Relaxed structures from a DFT study of interstitial H in amorphous In-Zn oxide (In:Zn = 5:1)

They can include metastable forms and reference structures, such as a clean host or a free molecule. Learned potentials proposed many of the starting structures, and made any amorphous part.

A periodic cell (HIn60O102Zn12, charge -1), relaxed in HSE06:
175
Lattice="13.2524 0 0 0 13.2524 0 0 0 13.2524" pbc="T T T"
O 2.08 6.801 0.004
In 6.847 9.646 0.049
O 4.298 2.24 0.118
In 7.493 6.41 0.321
O 4.746 9.842 0.277
Zn 4.312 11.695 0.346
O 6.506 4.597 0.519
In 10.112 11.506 0.605
O 8.962 0.061 0.656
O 11.434 2.871 0.672
O 6.092 12.668 0.804
O 1.696 4.138 0.878
Zn 9.755 4.363 1.102
O 1.486 9.291 1.307
O 3.111 12.899 1.335
O 6.945 8.079 1.373
O 8.421 10.545 1.42
O 11.682 10.223 1.483
In 4.818 0.997 1.734
In 10.22 1.404 1.652
In 1.667 2.229 1.749
In 12.981 11.976 1.737
In 12.684 4.567 1.809
In 2.358 5.92 1.849
In 12.941 8.294 1.903
O 10.935 7.625 1.992
O 8.406 5.698 2.143
O 11.081 12.77 2.087
O 8.873 2.951 2.192
O 0.608 0.568 2.492
In 7.038 4.051 2.459
O 0.394 6.332 2.531
O 3.473 7.613 2.489
In 7.211 11.915 2.523
Zn 10.171 9.49 2.644
O 10.883 4.743 2.882
O 5.999 2.3 2.954
O 3.247 1.81 3.05
O 0.394 3.271 3.134
Zn 7.248 8.49 3.134
In 2.284 9.364 3.284
O 0.875 11.306 3.303
In 2.438 12.806 3.338
In 9.895 6.537 3.495
O 5.556 12.932 3.506
O 3.078 4.964 3.625
O 8.381 13.169 3.643
O 10.946 1.64 3.725
O 3.474 10.994 3.725
O 6.747 10.317 3.936
O 5.846 4.742 4.049
O 9.086 8.434 3.975
O 0.11 8.869 3.958
In 13.016 1.428 4.24
In 4.345 3.236 4.203
In 9.842 3.376 4.186
O 10.75 10.617 4.219
In 4.214 6.852 4.307
In 10.305 12.782 4.27
Zn 1.241 4.463 4.418
O 6.275 7.481 4.519
In 6.829 1.052 4.627
In 12.808 10.815 4.852
In 5.142 11.297 4.893
O 8.888 5.414 5.034
O 1.764 0.584 5.132
O 2.704 8.269 5.092
O 11.279 7.14 5.233
O 12.264 12.916 5.218
O 8.294 2.435 5.272
In 0.19 7.48 5.463
In 6.861 5.684 5.605
Zn 6.965 9.022 5.575
O 0.268 2.878 5.7
O 5.173 1.784 5.802
O 1.153 5.75 5.794
In 10.351 9.094 5.753
O 10.67 3.83 6.124
O 3.363 3.7 6.158
O 1.202 10.552 6.201
O 6.437 12.577 6.182
O 4.674 6.162 6.298
O 9.693 12.789 6.298
O 5.231 9.462 6.454
O 3.768 11.732 6.505
In 2.014 2.238 6.602
O 8.498 9.687 6.644
In 10.19 5.824 6.691
In 1.815 12.471 6.692
In 3.071 9.554 6.752
O 11.695 10.492 6.757
In 8.136 11.749 6.97
In 8.9 2.947 7.183
O 6.889 4.163 7.229
In 2.777 5.752 7.168
O 7.425 6.98 7.205
In 12.283 3.287 7.343
In 11.501 12.846 7.327
In 5.103 3.164 7.413
In 4.871 0.028 7.48
O 0.127 8.176 7.467
In 5.431 7.717 7.702
O 10.429 7.664 7.686
O 2.76 0.756 7.855
O 11.24 1.638 7.902
O 3.296 7.78 7.999
In 0.069 10.235 8.105
O 0.228 12.588 8.059
O 0.84 2.764 8.399
O 9.354 4.718 8.379
O 12.367 5.129 8.351
In 8.589 8.346 8.428
O 8.636 1.732 8.746
O 2.14 10.141 8.733
O 5.496 1.585 8.767
In 12.259 7.157 8.848
O 7.713 11.773 8.937
O 3.947 4.013 8.961
In 7.306 5.291 9.023
O 6.688 8.908 9.107
In 1.113 4.796 9.229
O 5.574 6.384 9.337
O 4.662 12.312 9.393
O 10.931 12.496 9.367
In 1.155 1.03 9.513
H 3.571 3.258 9.468
In 10.405 1.402 9.875
Zn 7.18 2.04 9.868
In 2.461 8.322 9.88
In 6.147 10.817 9.857
O 8.598 6.665 9.988
O 9.487 9.512 9.995
O 0.836 6.959 10.094
O 12.659 10.124 10.105
Zn 4.179 5.538 10.337
In 9.268 11.618 10.341
O 4.501 9.742 10.388
In 2.973 11.201 10.433
O 2.802 1.993 10.536
In 10.025 5.188 10.523
In 4.458 0.779 10.64
O 7.009 3.879 10.573
Zn 5.516 7.991 10.642
O 1.334 12.555 10.625
O 11.34 6.904 10.72
O 12.482 1.114 10.776
O 10.816 3.325 10.838
In 12.508 12.171 10.9
O 8.988 0.303 11.091
O 3.737 7.306 11.187
Zn 8.526 8.165 11.196
O 0.754 4.238 11.265
In 11.236 9.184 11.274
O 6.266 1.364 11.532
O 2.099 9.594 11.651
O 7.287 11.115 11.742
O 4.073 4.463 11.835
O 10.802 11.269 11.919
O 3.648 12.55 11.95
In 12.491 2.832 12.067
In 0.46 6.38 12.068
O 6.839 7.875 12.058
In 2.53 3.236 12.298
In 5.767 3.405 12.277
In 7.473 13.186 12.49
O 9.722 8.6 12.635
Zn 1.854 13.155 12.673
O 9.351 5.531 12.754
O 12.669 8.275 12.781
Zn 0.626 9.928 12.841
O 1.123 1.742 12.982
O 0.281 11.869 12.99
In 3.262 8.468 13.068
O 12.239 5.444 13.211
In 10.825 6.989 13.244
